Relaxed structures: NaMn3O6

In NaMn3O6, every Na atom was replaced by Li or K. Each began in the structure of NaMn3O6, and the atoms and the lattice relaxed within its symmetry.

NaMn3O6 (C2/m), spin-polarized, relaxed in r2SCAN (VASP):
{"group": "C2/m", "cell": {"a": 4.908, "b": 8.491, "c": 5.843, "beta": 106.19}, "sites": [["Mn", "2d", 0, 0.5, 0.5], ["Mn", "4h", 0, 0.168, 0.5], ["Na", "2a", 0, 0, 0], ["O", "4i", 0.2228, 0, 0.6767], ["O", "8j", 0.2275, 0.3348, 0.6778]]}

LiMn3O6 (C2/m), spin-polarized, relaxed in r2SCAN (VASP):
{"group": "C2/m", "cell": {"a": 5.142, "b": 8.508, "c": 5.192, "beta": 110.35}, "sites": [["Li", "2a", 0, 0, 0], ["Mn", "2d", 0, 0.5, 0.5], ["Mn", "4h", 0, 0.1657, 0.5], ["O", "4i", 0.1977, 0, 0.7193], ["O", "8j", 0.2435, 0.3353, 0.6944]]}

LiMn3O6 (C2/m), spin-polarized, relaxed in PBEsol (VASP):
{"group": "C2/m", "cell": {"a": 5.125, "b": 8.462, "c": 5.242, "beta": 110.15}, "sites": [["Li", "2a", 0, 0, 0], ["Mn", "2d", 0, 0.5, 0.5], ["Mn", "4h", 0, 0.1656, 0.5], ["O", "4i", 0.1964, 0, 0.7185], ["O", "8j", 0.2422, 0.3357, 0.692]]}

KMn3O6 (C2/m), spin-polarized, relaxed in PBEsol (VASP):
{"group": "C2/m", "cell": {"a": 4.888, "b": 8.463, "c": 6.596, "beta": 104.2}, "sites": [["K", "2a", 0, 0, 0], ["Mn", "2d", 0, 0.5, 0.5], ["Mn", "4h", 0, 0.1673, 0.5], ["O", "4i", 0.2177, 0, 0.6558], ["O", "8j", 0.2189, 0.3336, 0.6565]]}
